Relaxed structures from a DFT study of these cases:
- an In vacancy with added H near the interface of amorphous Al2O3 on bixbyite In2O3(001)
- an In vacancy near the interface of amorphous Al2O3 on bixbyite In2O3(001)

They can include metastable forms and reference structures, such as a clean host or a free molecule. Learned potentials proposed many of the starting structures, and made any amorphous part.

A periodic cell (Al44HIn47O138), relaxed in r2SCAN:
230
Lattice="10.1571 0 0 0 10.1571 0 0 0 26.5713" pbc="T T T"
O 9.591 3.17 0.001
O 6.563 3.992 0.142
O 1.963 4.527 0.191
O 3.878 9.399 0.333
In 2.655 7.708 0.928
In 0.104 4.93 1.033
In 7.606 7.7 1.143
In 0.218 9.778 1.078
In 7.889 2.653 1.151
In 2.721 2.797 1.177
In 5.319 5.384 1.192
In 5.277 0.518 1.256
O 9.323 1.197 2.101
O 1.189 6.402 2.143
O 6.322 9.057 2.133
O 4.206 4 2.226
O 4.005 6.754 2.304
O 1.729 9.12 2.416
O 3.658 1.317 2.525
O 8.774 4.115 2.49
O 6.78 6.285 2.513
O 9.08 8.603 2.48
O 6.506 1.692 2.63
O 1.389 3.607 2.643
In 7.84 0.086 3.328
In 2.66 5.22 3.305
In 4.921 2.653 3.748
In 10 2.662 3.675
In 0.501 7.732 3.668
In 5.537 7.717 3.659
In 2.673 0.141 3.974
In 7.818 5.207 4.056
O 4.031 8.709 4.733
O 1.366 1.7 4.83
O 6.459 3.659 4.799
O 8.761 1.256 4.856
O 3.665 4.128 4.905
O 1.759 6.341 4.892
O 9.136 6.789 4.864
O 6.818 9.158 4.861
O 6.369 6.424 5.247
O 1.277 9.105 5.211
O 4.106 1.323 5.268
O 9.235 4.025 5.281
In 0.176 0.491 6.223
In 2.696 2.701 6.228
In 7.788 2.67 6.213
In 5.239 4.883 6.213
In 2.717 7.789 6.211
In 7.793 7.766 6.246
In 5.259 9.958 6.188
In 0.19 5.578 6.26
O 6.348 1.349 7.176
O 4.167 6.457 7.185
O 9.225 9.105 7.187
O 1.3 4.062 7.255
O 6.796 4.111 7.512
O 3.693 9.222 7.532
O 1.725 1.315 7.586
O 9.131 1.7 7.618
O 6.457 8.746 7.628
O 4.039 3.663 7.674
O 8.816 6.378 7.709
O 1.402 6.835 7.656
In 7.782 0.166 8.421
In 2.755 5.276 8.399
In 0.458 2.727 8.787
In 5.588 2.69 8.781
In 4.949 7.807 8.762
In 10.05 7.834 8.794
In 2.744 0.244 9.083
In 7.764 5.157 9.064
O 9.057 3.686 9.751
O 1.392 8.903 9.822
O 6.822 1.294 9.936
O 3.723 6.406 9.94
O 6.591 6.814 9.852
O 8.747 9.182 9.947
O 4.015 1.787 9.972
O 1.794 4.176 10.011
O 6.332 4.069 10.292
O 4.146 9.173 10.287
O 1.263 1.44 10.363
H 1.155 4.699 10.533
O 9.798 6.691 10.77
In 2.673 7.874 11.215
In 5.227 0.566 11.325
In 7.873 2.792 11.287
In 5.268 5.612 11.294
In 0.136 10.04 11.311
In 7.777 7.818 11.365
In 2.653 2.684 11.453
O 0.779 6.677 11.755
O 4.17 4.058 12.228
O 6.27 9.143 12.235
O 9.216 1.394 12.358
O 6.437 1.837 12.599
O 6.741 6.418 12.622
O 1.694 9.19 12.637
O 3.885 6.877 12.674
O 9.082 8.857 12.69
O 8.61 4.04 12.78
O 3.639 1.32 12.882
O 1.519 3.658 12.937
In 7.663 0.198 13.433
In 2.724 5.254 13.451
In 4.969 2.793 13.834
In 0.371 7.737 13.76
In 9.987 2.856 13.877
In 5.457 7.788 13.923
In 7.876 5.332 14.169
In 2.495 0.118 14.278
O 3.984 4.459 14.914
O 1.789 6.503 14.917
O 8.874 7.029 14.866
O 6.911 9.021 14.872
O 4.099 9.086 15.014
O 1.024 1.499 15.102
O 6.688 3.609 15.089
O 8.643 1.14 15.205
O 5.785 1.31 15.181
O 6.126 6.228 15.272
O 9.325 4.168 15.439
O 1.039 9.015 15.407
Al 7.251 2.053 15.787
Al 7.937 8.114 15.907
Al 4.744 0.22 16.047
Al 10.077 0.231 16.079
Al 5.958 4.771 16.205
O 3.318 1.239 16.297
O 1.652 3.95 16.427
Al 3.189 4.823 16.438
Al 1.651 7.405 16.521
Al 1.856 2.124 16.729
Al 0.076 4.817 16.763
O 9.082 9.082 16.904
O 4.664 4.041 17.223
O 0.173 6.545 17.212
O 6.998 7.662 17.333
O 7.417 4.907 17.364
O 3.031 6.286 17.422
O 0.57 1.123 17.545
O 5.617 10.026 17.51
O 7.33 2.109 17.556
O 1.421 8.574 17.928
Al 9.824 8.128 18.293
Al 7.996 3.542 18.395
O 9.779 4.005 18.385
Al 7.416 6.339 18.36
Al 5.84 8.473 18.431
O 2.391 2.83 18.513
Al 6.533 0.878 18.701
Al 4.126 3.177 18.651
O 4.164 8.22 18.885
O 5.89 6.474 19.2
Al 2.55 8.746 19.236
Al 0.708 0.703 19.273
Al 3.818 6.427 19.261
O 4.989 1.796 19.406
O 8.739 6.965 19.392
Al 1.064 3.585 19.484
O 6.808 9.421 19.553
O 9.719 9.498 19.61
O 6.881 3.906 19.698
O 4.159 4.581 19.707
O 2.407 0.259 19.766
O 7.689 1.437 20.043
O 2.189 7.22 20.042
O 0.253 2.166 20.205
O 1.793 4.706 20.644
Al 5.884 5.274 20.594
Al 8.205 9.854 20.65
Al 3.926 0.979 20.788
Al 6.487 2.555 20.919
O 4.377 6.36 21.181
Al 8.488 6.82 21.206
Al 1.544 6.32 21.409
O 3.08 2.414 21.521
Al 3.604 4.21 21.497
Al 9.302 2.273 21.641
O 5.546 1.202 21.748
O 7.246 5.713 21.666
O 5.423 3.924 21.775
O 7.84 8.396 21.782
O 3.729 9.479 21.77
O 9.99 6.173 21.92
O 9.145 0.532 22.034
O 7.777 2.982 22.082
Al 4.003 7.719 22.218
O 0.212 3.384 22.576
O 2.344 7.303 22.714
Al 1.893 2.792 22.929
O 1.47 0.924 22.953
Al 6.902 4.219 23.078
O 2.81 4.447 23.082
Al 2.922 10.131 23.195
Al 9.944 4.981 23.346
Al 10.142 0.04 23.403
Al 6.925 8.297 23.35
Al 5.714 1.169 23.492
O 5.207 7.749 23.522
O 0.108 8.53 23.932
O 6.887 10.011 24
O 4.087 0.896 24.125
O 8.417 4.688 24.111
O 6.106 5.386 24.145
O 6.159 2.719 24.163
O 7.948 7.37 24.419
O 0.874 5.837 24.477
Al 1.744 7.618 24.464
O 2.516 9.263 24.616
O 1.695 2.995 24.7
O 9.478 1.004 24.792
Al 4.851 6.35 24.908
Al 2.425 4.776 25.024
Al 7.492 5.784 25.239
O 3.139 6.744 25.319
Al 7.914 0.319 25.397
Al 9.452 7.75 25.388
Al 0.459 2.166 25.616
Al 5.335 3.208 25.641
O 4.221 4.583 25.564
Al 3.219 0.401 25.747
O 6.058 6.729 26.281
O 0.888 8.018 26.303
O 8.614 9.114 26.32
O 4.237 1.942 26.437
O 6.929 1.157 26.523
O 8.806 6.309 26.514
O 1.587 1.07 26.555

A periodic cell (Al44HIn47O138, charge -1, net moment 1 μB), relaxed in r2SCAN:
230
Lattice="10.1571 0 0 0 10.1571 0 0 0 26.5713" pbc="T T T"
O 6.545 4.001 0.135
O 1.946 4.522 0.183
O 3.864 9.413 0.328
In 2.643 7.715 0.918
In 0.089 4.936 1.026
In 7.874 2.662 1.141
In 7.588 7.711 1.134
In 0.201 9.789 1.067
In 2.705 2.801 1.178
In 5.298 5.392 1.184
In 5.261 0.531 1.252
O 9.307 1.208 2.089
O 1.181 6.408 2.124
O 6.302 9.067 2.121
O 4.191 4.006 2.223
O 3.987 6.761 2.296
O 1.713 9.129 2.402
O 3.642 1.325 2.524
O 8.755 4.122 2.474
O 6.759 6.293 2.493
O 9.062 8.622 2.458
O 6.487 1.706 2.622
O 1.37 3.614 2.636
In 7.82 0.097 3.321
In 2.647 5.221 3.304
In 0.481 7.737 3.646
In 5.508 7.726 3.647
In 9.981 2.666 3.669
In 4.904 2.661 3.755
In 2.654 0.146 3.972
In 7.79 5.21 4.039
O 4.003 8.714 4.726
O 8.74 1.265 4.844
O 1.352 1.707 4.824
O 6.443 3.665 4.802
O 9.105 6.793 4.793
O 6.785 9.169 4.84
O 3.65 4.127 4.905
O 1.733 6.343 4.871
O 6.324 6.425 5.214
O 1.252 9.106 5.194
O 4.087 1.323 5.264
O 9.218 4.022 5.255
In 0.158 0.497 6.211
In 2.687 2.699 6.242
In 7.774 2.69 6.226
In 5.229 4.888 6.231
In 0.162 5.573 6.229
In 2.688 7.784 6.201
In 7.753 7.765 6.206
In 5.232 9.963 6.197
O 9.186 9.115 7.146
O 6.326 1.367 7.166
O 1.283 4.057 7.247
O 4.125 6.456 7.17
O 6.796 4.133 7.532
O 8.751 6.366 7.549
O 3.651 9.216 7.53
O 1.716 1.29 7.583
O 9.12 1.698 7.599
O 1.361 6.824 7.626
O 6.418 8.752 7.607
O 4.028 3.668 7.679
In 7.749 0.174 8.399
In 2.724 5.276 8.41
In 9.992 7.83 8.722
In 0.464 2.7 8.784
In 5.59 2.72 8.804
In 4.886 7.81 8.762
In 2.707 0.196 9.115
In 7.806 5.219 9.094
O 9.06 3.644 9.73
O 6.466 6.84 9.824
O 6.814 1.297 9.927
O 3.675 6.39 9.942
O 1.353 8.792 9.858
O 8.733 9.207 9.915
O 4.012 1.771 9.955
O 1.78 4.142 10.021
O 1.271 1.397 10.346
O 6.373 4.086 10.3
O 9.171 6.529 10.279
O 4.11 9.167 10.309
H 1.168 4.665 10.57
In 5.229 0.563 11.326
In 7.893 2.792 11.293
In 5.285 5.62 11.303
In 2.685 7.826 11.311
In 7.726 7.821 11.319
In 0.141 10.008 11.303
In 2.669 2.647 11.46
O 4.173 4.049 12.186
O 6.302 9.16 12.226
O 1.324 6.49 12.317
O 9.229 1.36 12.351
O 6.465 1.837 12.593
O 6.827 6.385 12.61
O 9.114 8.777 12.639
O 1.706 9.266 12.638
O 4.074 6.899 12.677
O 8.687 4.011 12.781
O 3.703 1.295 12.874
O 1.613 3.514 13.031
In 7.709 0.184 13.417
In 2.722 5.287 13.382
In 4.99 2.807 13.813
In 0.433 7.716 13.755
In 10.028 2.809 13.9
In 5.525 7.787 13.928
In 7.942 5.32 14.162
In 2.548 0.111 14.282
O 4.096 4.513 14.869
O 8.971 6.998 14.893
O 6.993 9.006 14.855
O 4.158 9.102 15.019
O 1.061 1.428 15.125
O 6.725 3.616 15.062
O 8.683 1.139 15.203
O 5.821 1.316 15.178
O 2.112 6.295 15.254
O 6.235 6.269 15.281
O 9.365 4.154 15.448
O 1.116 8.91 15.426
Al 7.286 2.065 15.774
Al 7.973 8.067 15.907
Al 4.777 0.24 16.054
Al 10.123 0.196 16.088
Al 5.889 4.774 16.119
O 3.355 1.247 16.323
Al 3.108 5.016 16.299
O 1.684 3.927 16.454
Al 1.708 7.396 16.628
Al 1.892 2.127 16.754
Al 0.119 4.812 16.77
O 9.119 9.058 16.899
O 4.619 4.108 17.184
O 7.391 4.91 17.343
O 0.201 6.54 17.265
O 7.017 7.686 17.351
O 5.634 10.032 17.52
O 0.592 1.111 17.551
O 7.348 2.114 17.551
O 3.062 6.295 17.587
O 1.43 8.594 17.986
Al 7.403 6.331 18.348
Al 9.83 8.119 18.313
Al 7.993 3.568 18.369
O 9.782 4.007 18.387
O 2.395 2.808 18.549
Al 5.852 8.485 18.453
Al 4.119 3.227 18.599
Al 6.542 0.899 18.7
O 4.186 8.256 18.96
O 5.899 6.495 19.224
Al 0.714 0.706 19.277
Al 3.828 6.433 19.281
Al 2.565 8.762 19.292
O 5 1.84 19.397
O 8.728 6.959 19.399
Al 1.068 3.588 19.482
O 6.813 9.445 19.566
O 9.716 9.505 19.623
O 6.905 3.925 19.703
O 4.181 4.581 19.722
O 2.41 0.281 19.793
O 7.698 1.452 20.053
O 2.192 7.255 20.109
O 0.254 2.169 20.21
O 1.794 4.715 20.646
Al 5.886 5.274 20.593
Al 8.205 9.862 20.653
Al 3.922 1.009 20.77
Al 6.479 2.567 20.907
O 4.372 6.348 21.205
Al 8.479 6.819 21.205
Al 1.541 6.318 21.433
O 3.08 2.426 21.538
Al 3.606 4.224 21.493
Al 9.28 2.278 21.622
O 5.538 1.21 21.738
O 7.238 5.717 21.684
O 5.426 3.927 21.783
O 7.835 8.398 21.785
O 3.726 9.484 21.776
O 9.98 6.176 21.931
O 9.133 0.539 22.04
O 7.763 2.984 22.09
Al 3.987 7.724 22.214
O 0.194 3.388 22.573
O 2.34 7.302 22.744
O 1.46 0.931 22.95
Al 1.879 2.802 22.916
Al 6.89 4.229 23.071
O 2.794 4.463 23.08
Al 2.915 10.143 23.189
Al 9.928 4.981 23.348
Al 6.912 8.3 23.343
Al 10.134 0.047 23.401
Al 5.704 1.178 23.48
O 5.194 7.754 23.525
O 0.094 8.537 23.929
O 6.874 10.016 23.992
O 4.082 0.902 24.125
O 8.403 4.692 24.116
O 6.089 5.388 24.149
O 6.147 2.722 24.164
O 7.932 7.374 24.416
O 0.86 5.838 24.483
Al 1.733 7.632 24.474
O 2.498 9.282 24.615
O 1.684 2.998 24.69
O 9.468 1.009 24.793
Al 4.836 6.364 24.902
Al 2.407 4.775 25.016
Al 7.476 5.789 25.238
O 3.128 6.765 25.341
Al 7.899 0.326 25.388
Al 9.435 7.755 25.381
Al 0.448 2.175 25.608
Al 5.318 3.22 25.631
O 4.201 4.593 25.557
Al 3.207 0.414 25.741
O 6.042 6.739 26.276
O 0.87 8.028 26.296
O 8.596 9.12 26.308
O 4.223 1.954 26.433
O 6.917 1.161 26.519
O 8.791 6.316 26.51
O 1.574 1.082 26.552
O 9.575 3.179 26.559

A periodic cell (Al44HIn47O138, charge -1, net moment 1 μB), relaxed in r2SCAN:
230
Lattice="10.1571 0 0 0 10.1571 0 0 0 26.5713" pbc="T T T"
O 6.553 4.011 0.127
O 1.949 4.51 0.183
O 3.877 9.415 0.329
In 2.653 7.719 0.92
In 0.099 4.937 1.035
In 7.883 2.67 1.147
In 7.601 7.72 1.147
In 0.211 9.796 1.076
In 2.716 2.8 1.188
In 5.318 5.401 1.197
In 5.272 0.533 1.26
O 9.32 1.218 2.109
O 1.198 6.414 2.117
O 6.314 9.074 2.134
O 4.21 4.005 2.21
O 4.002 6.767 2.299
O 1.73 9.135 2.403
O 3.66 1.327 2.529
O 8.765 4.128 2.476
O 6.773 6.301 2.502
O 9.078 8.635 2.462
O 6.508 1.712 2.628
O 1.383 3.622 2.643
In 7.841 0.109 3.341
In 2.666 5.229 3.303
In 0.502 7.744 3.646
In 10 2.672 3.686
In 5.521 7.732 3.661
In 4.934 2.672 3.756
In 2.679 0.14 3.982
In 7.805 5.22 4.05
O 4.021 8.713 4.747
O 1.376 1.699 4.82
O 6.469 3.668 4.824
O 9.12 6.808 4.782
O 6.805 9.18 4.847
O 8.768 1.267 4.889
O 3.687 4.14 4.881
O 1.753 6.357 4.861
O 9.229 4.032 5.247
O 6.339 6.436 5.226
O 1.268 9.107 5.202
O 4.127 1.322 5.259
In 0.19 0.498 6.237
In 2.727 2.705 6.211
In 5.253 4.895 6.245
In 0.182 5.586 6.219
In 2.692 7.773 6.221
In 7.784 7.788 6.21
In 5.261 9.971 6.215
In 7.813 2.715 6.257
O 1.314 4.05 7.146
O 6.381 1.367 7.185
O 4.121 6.435 7.194
O 9.213 9.137 7.186
O 8.752 6.367 7.514
O 3.67 9.21 7.536
O 1.77 1.266 7.562
O 4.083 3.648 7.637
O 6.839 4.15 7.57
O 1.363 6.815 7.638
O 6.442 8.76 7.621
O 9.168 1.769 7.686
In 7.79 0.182 8.428
In 2.712 5.23 8.447
In 4.885 7.801 8.746
In 0.643 2.715 8.777
In 5.612 2.726 8.803
In 9.973 7.755 8.79
In 2.724 0.179 9.12
In 7.8 5.313 9.114
O 9.062 3.576 9.671
O 6.412 6.847 9.836
O 4.059 1.744 9.944
O 1.866 4.014 9.899
O 1.365 8.753 9.883
O 8.753 9.227 9.944
O 6.855 1.327 9.953
O 3.661 6.396 9.969
O 6.416 4.093 10.317
O 9.191 6.45 10.309
O 4.127 9.162 10.312
O 1.298 1.329 10.368
In 5.232 0.552 11.328
In 7.843 2.768 11.341
In 5.268 5.62 11.287
In 2.716 7.84 11.28
In 7.769 7.766 11.285
In 0.142 9.988 11.307
In 2.659 2.723 11.374
H 0.531 6.013 11.715
O 4.198 4.047 12.206
O 6.312 9.132 12.211
O 1.198 6.436 12.301
O 9.226 1.354 12.368
O 6.451 1.805 12.632
O 6.787 6.381 12.615
O 8.722 4.041 12.732
O 3.98 6.881 12.707
O 9.119 8.755 12.656
O 1.699 9.159 12.68
O 3.667 1.297 12.848
O 1.636 3.512 13.05
In 7.71 0.146 13.413
In 2.743 5.242 13.403
In 4.953 2.774 13.82
In 0.404 7.748 13.836
In 10.035 2.807 13.883
In 5.509 7.78 13.907
In 7.911 5.304 14.146
In 2.542 0.117 14.27
O 4.099 4.51 14.896
O 8.938 6.98 14.901
O 6.966 9 14.861
O 6.712 3.608 15.048
O 4.144 9.095 15.008
O 1.041 1.422 15.121
O 8.662 1.124 15.208
O 5.787 1.317 15.2
O 2.068 6.308 15.216
O 6.218 6.268 15.28
O 9.352 4.15 15.419
O 1.114 8.926 15.462
Al 7.265 2.053 15.77
Al 7.937 8.053 15.914
Al 4.755 0.222 16.061
Al 10.097 0.198 16.097
Al 5.866 4.766 16.108
O 3.329 1.231 16.318
Al 3.094 5.002 16.311
O 1.665 3.925 16.442
Al 1.699 7.387 16.642
Al 1.874 2.119 16.753
Al 0.091 4.804 16.756
O 9.097 9.045 16.895
O 4.604 4.104 17.195
O 7.377 4.901 17.337
O 0.188 6.528 17.255
O 6.997 7.675 17.362
O 7.327 2.105 17.548
O 5.613 10.017 17.526
O 0.573 1.107 17.554
O 3.041 6.297 17.571
O 1.409 8.579 18.004
Al 9.808 8.112 18.315
Al 7.972 3.557 18.366
O 9.762 3.994 18.371
Al 7.386 6.316 18.352
O 2.377 2.806 18.538
Al 5.834 8.472 18.466
Al 4.103 3.22 18.607
Al 6.522 0.89 18.701
O 4.163 8.246 18.959
O 5.882 6.49 19.227
Al 0.696 0.7 19.281
Al 3.809 6.428 19.288
Al 2.546 8.754 19.308
O 4.981 1.832 19.396
O 8.715 6.949 19.399
Al 1.048 3.584 19.474
O 6.793 9.438 19.575
O 9.695 9.501 19.622
O 6.888 3.924 19.7
O 4.162 4.58 19.723
O 2.392 0.276 19.797
O 7.681 1.449 20.049
O 2.183 7.239 20.115
O 0.238 2.168 20.208
O 1.774 4.707 20.636
Al 5.874 5.275 20.601
Al 8.188 9.86 20.658
Al 3.914 1.002 20.776
Al 6.471 2.567 20.909
O 4.365 6.347 21.209
Al 8.475 6.816 21.21
Al 1.54 6.302 21.449
O 3.072 2.422 21.537
Al 3.597 4.215 21.492
Al 9.275 2.277 21.629
O 5.532 1.209 21.74
O 7.233 5.713 21.683
O 5.415 3.925 21.784
O 7.829 8.394 21.788
O 3.718 9.481 21.775
O 9.975 6.172 21.938
O 9.124 0.538 22.041
O 7.756 2.985 22.087
Al 3.984 7.722 22.222
O 0.185 3.385 22.578
O 2.337 7.304 22.75
O 1.455 0.928 22.945
Al 1.869 2.799 22.913
Al 6.888 4.228 23.077
O 2.771 4.471 23.064
Al 2.91 10.142 23.193
Al 10.129 0.046 23.402
Al 9.925 4.979 23.357
Al 6.91 8.3 23.352
Al 5.702 1.178 23.483
O 5.192 7.757 23.528
O 0.093 8.537 23.932
O 6.874 10.019 23.997
O 4.079 0.904 24.123
O 8.4 4.689 24.122
O 6.091 5.394 24.148
O 6.147 2.723 24.164
O 7.932 7.374 24.422
O 0.86 5.835 24.489
Al 1.732 7.634 24.484
O 2.498 9.284 24.621
O 1.688 2.994 24.685
O 9.47 1.012 24.793
Al 4.834 6.359 24.908
Al 2.404 4.771 25.019
Al 7.474 5.788 25.247
O 3.128 6.768 25.348
Al 7.902 0.332 25.393
Al 9.434 7.759 25.388
O 4.198 4.59 25.535
Al 0.454 2.176 25.612
Al 5.319 3.223 25.634
Al 3.214 0.416 25.745
O 6.042 6.74 26.279
O 0.873 8.031 26.297
O 8.6 9.127 26.313
O 4.23 1.955 26.434
O 6.924 1.171 26.523
O 8.792 6.32 26.516
O 1.579 1.084 26.555
O 9.581 3.18 26.562

A periodic cell (Al44HIn47O138, charge -2), relaxed in r2SCAN:
230
Lattice="10.1571 0 0 0 10.1571 0 0 0 26.5713" pbc="T T T"
O 6.537 3.997 0.134
O 1.937 4.499 0.177
O 3.863 9.408 0.328
In 2.64 7.711 0.925
In 0.088 4.924 1.037
In 7.87 2.657 1.146
In 7.588 7.707 1.142
In 0.198 9.787 1.071
In 2.703 2.795 1.191
In 5.302 5.39 1.198
In 5.256 0.527 1.26
O 9.303 1.207 2.082
O 1.187 6.403 2.115
O 6.298 9.062 2.12
O 4.189 4 2.225
O 3.987 6.756 2.298
O 9.064 8.624 2.449
O 1.714 9.127 2.397
O 3.638 1.321 2.527
O 8.748 4.119 2.469
O 6.759 6.29 2.492
O 6.481 1.704 2.621
O 1.362 3.615 2.638
In 7.817 0.094 3.33
In 2.648 5.217 3.319
In 0.48 7.731 3.645
In 9.977 2.66 3.683
In 5.505 7.726 3.661
In 4.905 2.66 3.772
In 2.653 0.143 3.984
In 7.787 5.208 4.048
O 3.994 8.713 4.729
O 8.736 1.263 4.838
O 1.352 1.702 4.827
O 6.444 3.664 4.808
O 9.095 6.794 4.757
O 6.779 9.164 4.836
O 3.652 4.123 4.91
O 1.728 6.344 4.866
O 9.218 4.018 5.243
O 6.311 6.421 5.208
O 1.246 9.102 5.183
O 4.085 1.32 5.266
In 0.152 0.478 6.221
In 0.15 5.576 6.232
In 2.674 7.786 6.217
In 7.753 7.758 6.215
In 5.234 9.965 6.213
In 2.685 2.697 6.258
In 7.775 2.705 6.25
In 5.233 4.892 6.26
O 6.324 1.376 7.164
O 1.276 4.052 7.243
O 4.11 6.457 7.168
O 9.185 9.094 7.151
O 8.725 6.327 7.478
O 3.644 9.222 7.53
O 1.717 1.283 7.585
O 9.128 1.687 7.571
O 6.795 4.144 7.554
O 1.342 6.829 7.621
O 6.412 8.756 7.605
O 4.019 3.674 7.689
In 7.751 0.184 8.405
In 2.695 5.282 8.42
In 0.459 2.689 8.789
In 5.597 2.746 8.827
In 4.87 7.809 8.771
In 9.95 7.792 8.776
In 2.705 0.198 9.131
In 7.86 5.249 9.143
O 9.015 3.555 9.691
O 6.403 6.842 9.821
O 6.787 1.302 9.923
O 3.633 6.388 9.946
O 1.358 8.793 9.858
O 8.754 9.302 9.924
O 4.01 1.783 9.967
O 1.743 4.152 10.033
O 9.171 6.521 10.233
O 6.384 4.095 10.324
O 4.101 9.17 10.317
O 1.286 1.409 10.355
H 1.109 4.687 10.547
In 5.244 0.547 11.32
In 7.898 2.783 11.293
In 5.292 5.641 11.293
In 2.668 7.815 11.315
In 7.796 7.771 11.252
In 0.146 10.016 11.291
In 2.674 2.665 11.466
O 4.187 4.062 12.203
O 6.342 9.143 12.198
O 9.253 1.36 12.369
O 1.358 6.49 12.374
O 6.485 1.817 12.6
O 6.853 6.384 12.606
O 9.128 8.769 12.634
O 1.708 9.279 12.638
O 4.097 6.912 12.672
O 8.711 3.996 12.782
O 3.72 1.299 12.878
O 1.663 3.501 13.087
In 7.739 0.16 13.393
In 2.754 5.303 13.4
In 0.433 7.723 13.747
In 5.014 2.806 13.796
In 10.048 2.803 13.896
In 5.566 7.798 13.884
In 7.966 5.321 14.14
In 2.562 0.106 14.271
O 4.16 4.551 14.9
O 8.989 6.989 14.905
O 7.002 9.019 14.858
O 6.744 3.624 15.048
O 4.176 9.11 15.011
O 1.076 1.411 15.137
O 8.694 1.129 15.211
O 5.821 1.338 15.196
O 2.136 6.276 15.289
O 6.281 6.299 15.286
O 1.128 8.895 15.438
O 9.378 4.137 15.458
Al 7.302 2.071 15.765
Al 7.955 8.041 15.9
Al 4.785 0.245 16.051
Al 10.122 0.182 16.087
Al 5.86 4.784 16.066
Al 3.121 5.018 16.32
O 3.367 1.245 16.357
O 1.702 3.918 16.47
Al 1.71 7.396 16.628
Al 1.895 2.112 16.754
Al 0.133 4.806 16.768
O 9.116 9.038 16.898
O 4.634 4.109 17.199
O 7.389 4.913 17.339
O 0.213 6.53 17.279
O 7.008 7.693 17.365
O 5.637 10.038 17.524
O 0.591 1.099 17.556
O 7.362 2.112 17.551
O 3.074 6.293 17.614
O 1.43 8.587 17.998
Al 7.388 6.326 18.344
Al 9.828 8.104 18.308
Al 7.992 3.578 18.355
O 9.786 4.001 18.39
Al 5.849 8.497 18.454
O 2.399 2.794 18.563
Al 4.123 3.217 18.597
Al 6.554 0.901 18.696
O 4.192 8.258 18.981
O 5.892 6.481 19.235
Al 0.716 0.692 19.276
Al 3.845 6.426 19.29
Al 2.566 8.75 19.3
O 5.011 1.837 19.408
O 8.718 6.949 19.4
Al 1.068 3.576 19.48
O 6.813 9.446 19.572
O 9.715 9.492 19.628
O 6.912 3.913 19.707
O 4.184 4.566 19.731
O 2.412 0.27 19.801
O 7.708 1.444 20.065
O 2.199 7.25 20.127
O 0.257 2.156 20.212
O 1.79 4.704 20.648
Al 5.888 5.255 20.595
Al 8.206 9.849 20.655
Al 3.923 0.999 20.771
Al 6.475 2.555 20.906
O 4.371 6.332 21.217
Al 8.475 6.807 21.203
Al 1.542 6.305 21.441
O 3.08 2.414 21.544
Al 3.604 4.213 21.493
Al 9.267 2.263 21.609
O 5.536 1.198 21.743
O 7.238 5.703 21.688
O 5.425 3.913 21.789
O 7.83 8.385 21.786
O 3.726 9.473 21.783
O 9.978 6.166 21.932
O 9.13 0.527 22.044
O 7.755 2.969 22.097
Al 3.982 7.713 22.218
O 0.182 3.375 22.566
O 2.337 7.292 22.754
O 1.457 0.92 22.947
Al 1.868 2.792 22.907
Al 6.886 4.218 23.074
O 2.783 4.454 23.075
Al 2.913 10.135 23.192
Al 9.922 4.969 23.347
Al 6.908 8.29 23.345
Al 10.132 0.039 23.404
Al 5.701 1.17 23.484
O 5.19 7.746 23.528
O 0.089 8.528 23.929
O 6.871 10.007 23.994
O 4.08 0.893 24.128
O 8.399 4.683 24.119
O 6.086 5.38 24.149
O 6.142 2.713 24.169
O 7.927 7.364 24.416
O 0.856 5.823 24.482
Al 1.729 7.625 24.483
O 2.492 9.277 24.619
O 1.676 2.985 24.681
O 9.465 1.002 24.794
Al 4.83 6.349 24.907
Al 2.399 4.759 25.013
Al 7.471 5.78 25.242
O 3.124 6.759 25.347
Al 7.896 0.321 25.391
Al 9.429 7.748 25.383
O 4.191 4.582 25.543
Al 0.444 2.171 25.611
Al 5.311 3.213 25.635
Al 3.203 0.409 25.745
O 6.036 6.728 26.276
O 0.867 8.018 26.29
O 8.591 9.114 26.305
O 4.217 1.949 26.435
O 6.911 1.158 26.517
O 8.786 6.31 26.51
O 1.57 1.077 26.551
O 9.566 3.175 26.553
